Relaxed structures: F-43m InSb(111)B on P63/mmc MoTe2(0001)

4 cells of InSb(111)B on 7 of MoTe2(0001), with [1-10] along [5-4-10]; the film is strained by +1.6% and +1.6% in the plane and −1.0% along its normal. The learned potential PET-MAD placed the film on the substrate, for up to three pairs of terminations. DFT then relaxed up to 6 Å on each side of the interface, with the rest of the substrate held and the rest of the film rigid, and the same atoms of each slab alone.

The interface (24 In, 28 Mo, 24 Sb and 56 Te atoms), relaxed in r2SCAN+rVV10:
132
Lattice="-1.7729 9.2123 0 -7.0916 -6.1415 0 0 0 61.44" pbc="T T F"
Te -7.097 -2.047 6.977
Te -3.551 -2.047 6.977
Te -5.324 1.024 6.977
Te -1.778 1.024 6.977
Te -7.097 4.094 6.977
Te -3.551 4.094 6.977
Te -1.778 7.165 6.977
Mo -7.099 -4.094 8.766
Mo -5.326 -1.023 8.766
Mo -1.78 -1.023 8.766
Mo -7.099 2.048 8.766
Mo -3.553 2.048 8.766
Mo -5.326 5.119 8.766
Mo -1.78 5.119 8.766
Te -7.098 -2.047 10.56
Te -3.552 -2.047 10.56
Te -5.325 1.023 10.56
Te -1.779 1.023 10.56
Te -7.098 4.094 10.56
Te -3.552 4.094 10.56
Te -1.779 7.165 10.56
Te -7.092 -4.094 14.038
Te -5.319 -1.024 14.038
Te -1.773 -1.024 14.038
Te -7.092 2.047 14.038
Te -3.546 2.047 14.038
Te -5.319 5.118 14.038
Te -1.773 5.118 14.038
Mo -7.092 -2.047 15.833
Mo -3.546 -2.047 15.833
Mo -5.319 1.024 15.833
Mo -1.773 1.024 15.833
Mo -7.092 4.094 15.833
Mo -3.546 4.094 15.833
Mo -1.773 7.165 15.833
Te -7.092 -4.094 17.629
Te -5.319 -1.024 17.629
Te -1.773 -1.024 17.629
Te -7.092 2.047 17.629
Te -3.546 2.047 17.629
Te -5.319 5.118 17.629
Te -1.773 5.118 17.629
Te -7.092 -2.047 21.158
Te -3.546 -2.047 21.158
Te -5.319 1.024 21.158
Te -1.773 1.024 21.158
Te -7.092 4.094 21.158
Te -3.546 4.094 21.158
Te -1.773 7.165 21.158
Mo -7.092 -4.094 22.953
Mo -5.319 -1.024 22.953
Mo -1.773 -1.024 22.953
Mo -7.092 2.047 22.953
Mo -3.546 2.047 22.953
Mo -5.319 5.118 22.953
Mo -1.773 5.118 22.953
Te -7.092 -2.047 24.748
Te -3.546 -2.047 24.748
Te -5.319 1.024 24.748
Te -1.773 1.024 24.748
Te -7.092 4.094 24.748
Te -3.546 4.094 24.748
Te -1.773 7.165 24.748
Te -7.087 -4.098 28.227
Te -5.309 -1.033 28.216
Te -1.78 -1.014 28.216
Te -7.086 2.052 28.196
Te -3.545 2.058 28.227
Te -5.303 5.133 28.217
Te -1.758 5.126 28.228
Mo -7.07 -2.048 30.019
Mo -3.539 -2.042 30.026
Mo -5.334 1.012 29.996
Mo -1.777 1.016 30.018
Mo -7.064 4.088 29.998
Mo -3.544 4.113 30.018
Mo -1.77 7.196 29.998
Te -7.077 -4.111 31.793
Te -5.313 -1.02 31.828
Te -1.767 -1.016 31.83
Te -7.084 2.052 31.783
Te -3.563 2.055 31.788
Te -5.311 5.123 31.827
Te -1.752 5.142 31.788
In -1.803 3.114 34.391
Sb -7.138 2.058 35.531
Sb -6.392 -2.544 35.839
Sb -2.618 0.682 35.836
Sb -3.518 5.006 35.835
In -3.582 -2.017 36.346
In -7.001 -5.217 36.797
In -7.991 -0.334 36.801
In -4.642 2.52 36.793
Sb -3.588 -2.025 39.341
Sb -7.131 -5.102 39.603
Sb -8.023 -0.491 39.608
Sb -4.479 2.573 39.6
In -5.363 0.014 40.428
In -1.817 3.085 40.428
In -6.25 4.62 40.428
In -2.704 7.691 40.428
Sb -5.363 0.015 43.259
Sb -1.818 3.086 43.259
Sb -6.25 4.621 43.259
Sb -2.704 7.692 43.259
In -6.25 -2.545 44.159
In -2.704 0.526 44.159
In -7.136 2.061 44.159
In -3.59 5.132 44.159
Sb -6.25 -2.544 46.99
Sb -2.704 0.527 46.99
Sb -7.136 2.062 46.99
Sb -3.59 5.133 46.99
In -7.136 -5.104 47.89
In -3.59 -2.033 47.89
In -8.023 -0.498 47.89
In -4.477 2.573 47.89
Sb -7.136 -5.103 50.721
Sb -3.59 -2.032 50.721
Sb -8.023 -0.497 50.721
Sb -4.477 2.574 50.721
In -2.703 7.692 51.602
In -5.367 0.004 51.665
In -1.805 3.088 51.664
In -6.258 4.63 51.664
Sb -5.465 -0.3 54.521
In -2.836 0.697 54.538
In -6.917 2.11 54.539
Sb -1.472 3.156 54.516
Sb -6.457 4.884 54.518
In -3.646 4.941 54.537
Sb -2.694 7.701 54.47

The strained slab of F-43m InSb(111)B alone (24 In and 24 Sb atoms), relaxed in r2SCAN+rVV10:
48
Lattice="-1.7729 9.2123 0 -7.0916 -6.1415 0 0 0 33.6" pbc="T T F"
In -1.804 3.125 6.694
Sb -7.137 2.067 7.747
Sb -6.383 -2.56 8.168
Sb -2.646 0.702 8.171
Sb -3.5 5.039 8.165
In -3.581 -2.002 8.668
In -6.996 -5.245 9.078
In -7.958 -0.302 9.085
In -4.679 2.552 9.077
Sb -3.585 -2.006 11.647
Sb -7.13 -5.085 11.885
Sb -8.018 -0.472 11.893
Sb -4.478 2.594 11.885
In -5.361 0.034 12.72
In -1.815 3.105 12.72
In -6.247 4.64 12.72
In -2.701 7.711 12.72
Sb -5.361 0.035 15.55
Sb -1.815 3.106 15.55
Sb -6.247 4.641 15.55
Sb -2.701 7.712 15.55
In -6.247 -2.525 16.451
In -2.701 0.546 16.451
In -7.133 2.081 16.451
In -3.588 5.152 16.451
Sb -6.247 -2.524 19.281
Sb -2.701 0.547 19.281
Sb -7.134 2.082 19.281
Sb -3.588 5.153 19.281
In -7.133 -5.084 20.181
In -3.588 -2.013 20.181
In -8.02 -0.478 20.181
In -4.474 2.593 20.181
Sb -7.134 -5.083 23.012
Sb -3.588 -2.012 23.012
Sb -8.02 -0.477 23.012
Sb -4.474 2.594 23.012
In -2.701 7.712 23.893
In -5.364 0.024 23.956
In -1.803 3.108 23.955
In -6.255 4.65 23.956
Sb -5.463 -0.28 26.812
In -2.834 0.717 26.829
In -6.914 2.131 26.831
Sb -1.47 3.176 26.808
Sb -6.455 4.904 26.81
In -3.644 4.961 26.829
Sb -2.691 7.721 26.761

The interface (24 In, 28 Mo, 24 Sb and 56 Te atoms), relaxed in r2SCAN+rVV10:
132
Lattice="-1.7729 9.2123 0 -7.0916 -6.1415 0 0 0 64.8" pbc="T T F"
Te -7.097 -2.047 6.797
Te -3.551 -2.047 6.797
Te -5.324 1.024 6.797
Te -1.778 1.024 6.797
Te -7.097 4.094 6.797
Te -3.551 4.094 6.797
Te -1.778 7.165 6.797
Mo -7.099 -4.094 8.586
Mo -5.326 -1.023 8.586
Mo -1.78 -1.023 8.586
Mo -7.099 2.048 8.586
Mo -3.553 2.048 8.586
Mo -5.326 5.119 8.586
Mo -1.78 5.119 8.586
Te -7.098 -2.047 10.38
Te -3.552 -2.047 10.38
Te -5.325 1.023 10.38
Te -1.779 1.023 10.38
Te -7.098 4.094 10.38
Te -3.552 4.094 10.38
Te -1.779 7.165 10.38
Te -7.092 -4.094 13.858
Te -5.319 -1.024 13.858
Te -1.773 -1.024 13.858
Te -7.092 2.047 13.858
Te -3.546 2.047 13.858
Te -5.319 5.118 13.858
Te -1.773 5.118 13.858
Mo -7.092 -2.047 15.653
Mo -3.546 -2.047 15.653
Mo -5.319 1.024 15.653
Mo -1.773 1.024 15.653
Mo -7.092 4.094 15.653
Mo -3.546 4.094 15.653
Mo -1.773 7.165 15.653
Te -7.092 -4.094 17.449
Te -5.319 -1.024 17.449
Te -1.773 -1.024 17.449
Te -7.092 2.047 17.449
Te -3.546 2.047 17.449
Te -5.319 5.118 17.449
Te -1.773 5.118 17.449
Te -7.092 -2.047 20.978
Te -3.546 -2.047 20.978
Te -5.319 1.024 20.978
Te -1.773 1.024 20.978
Te -7.092 4.094 20.978
Te -3.546 4.094 20.978
Te -1.773 7.165 20.978
Mo -7.092 -4.094 22.773
Mo -5.319 -1.024 22.773
Mo -1.773 -1.024 22.773
Mo -7.092 2.047 22.773
Mo -3.546 2.047 22.773
Mo -5.319 5.118 22.773
Mo -1.773 5.118 22.773
Te -7.092 -2.047 24.568
Te -3.546 -2.047 24.568
Te -5.319 1.024 24.568
Te -1.773 1.024 24.568
Te -7.092 4.094 24.568
Te -3.546 4.094 24.568
Te -1.773 7.165 24.568
Te -7.082 -4.093 28.032
Te -5.312 -1.015 28.036
Te -1.774 -1.032 28.034
Te -7.09 2.045 28.033
Te -3.531 2.041 28.036
Te -5.309 5.11 28.032
Te -1.767 5.116 28.028
Mo -3.551 -2.057 29.827
Mo -7.089 -2.04 29.823
Mo -5.311 1.035 29.829
Mo -1.755 1.012 29.827
Mo -7.085 4.09 29.823
Mo -3.529 4.087 29.825
Mo -1.775 7.155 29.824
Te -7.076 -4.084 31.609
Te -5.317 -1.008 31.614
Te -1.779 -1.04 31.615
Te -7.102 2.048 31.613
Te -3.519 2.04 31.618
Te -5.306 5.101 31.611
Te -1.766 5.116 31.631
Sb -0.951 0.5 34.938
Sb -5.226 2.004 34.942
Sb -4.375 -2.433 34.954
In -6.622 -3.561 36.196
In -3.516 0.037 36.159
In -7.719 2.223 36.214
In -5.066 4.505 36.205
Sb -7.08 -3.005 38.943
Sb -3.515 0.039 38.976
Sb -7.961 1.543 38.955
Sb -4.366 4.645 38.951
In -6.153 -0.466 39.844
In -2.629 2.576 39.845
In -7.06 4.136 39.83
In -3.532 7.219 39.844
Sb -6.17 -0.467 42.685
Sb -2.624 2.604 42.685
Sb -7.057 4.139 42.685
Sb -3.511 7.21 42.685
In -4.397 -2.515 43.585
In -0.851 0.556 43.585
In -5.283 2.092 43.585
In -1.737 5.162 43.585
Sb -4.397 -2.514 46.416
Sb -0.852 0.556 46.416
Sb -5.284 2.092 46.416
Sb -1.738 5.163 46.416
In -7.056 -3.026 47.316
In -3.51 0.044 47.316
In -7.942 1.58 47.316
In -4.397 4.651 47.316
Sb -7.057 -3.026 50.147
Sb -3.511 0.045 50.147
Sb -7.943 1.58 50.147
Sb -4.397 4.651 50.147
In -6.17 -0.467 51.047
In -2.624 2.603 51.047
In -7.056 4.139 51.047
In -3.51 7.21 51.047
Sb -2.553 2.807 53.909
Sb -3.367 7.101 53.947
Sb -6.345 -0.463 53.952
Sb -7.044 4.178 53.989
In -0.944 0.578 54.335
In -5.198 2.055 54.34
In -4.345 -2.377 54.36
In -1.732 5.173 55.447
Sb -1.966 4.741 58.056

The strained slab of F-43m InSb(111)B alone (24 In and 24 Sb atoms), relaxed in r2SCAN+rVV10:
48
Lattice="-1.7729 9.2123 0 -7.0916 -6.1415 0 0 0 38.4" pbc="T T F"
Sb -4.374 -2.432 7.643
Sb -0.95 0.517 7.638
Sb -5.242 2.005 7.639
In -6.645 -3.527 8.89
In -3.519 0.039 8.877
In -7.742 2.18 8.9
In -5.039 4.516 8.89
Sb -7.084 -3.009 11.653
Sb -3.517 0.037 11.695
Sb -7.959 1.543 11.66
Sb -4.371 4.65 11.652
In -7.061 4.135 12.543
In -6.155 -0.47 12.558
In -2.637 2.577 12.558
In -3.53 7.219 12.558
Sb -6.172 -0.474 15.395
Sb -2.626 2.596 15.395
Sb -7.059 4.132 15.395
Sb -3.513 7.203 15.395
In -4.398 -2.522 16.295
In -0.853 0.549 16.295
In -5.285 2.084 16.295
In -1.739 5.155 16.295
Sb -4.399 -2.521 19.126
Sb -0.853 0.549 19.126
Sb -5.286 2.085 19.126
Sb -1.74 5.155 19.126
In -7.058 -3.033 20.026
In -3.512 0.037 20.026
In -7.944 1.573 20.026
In -4.398 4.643 20.026
Sb -7.059 -3.033 22.857
Sb -3.513 0.037 22.857
Sb -7.945 1.573 22.857
Sb -4.399 4.644 22.857
In -6.171 -0.475 23.757
In -2.626 2.596 23.757
In -7.058 4.132 23.757
In -3.512 7.202 23.757
Sb -2.554 2.8 26.619
Sb -6.347 -0.47 26.662
Sb -7.046 4.171 26.699
Sb -3.369 7.094 26.657
In -0.946 0.571 27.046
In -4.346 -2.384 27.071
In -5.2 2.048 27.05
In -1.734 5.166 28.157
Sb -1.968 4.734 30.766
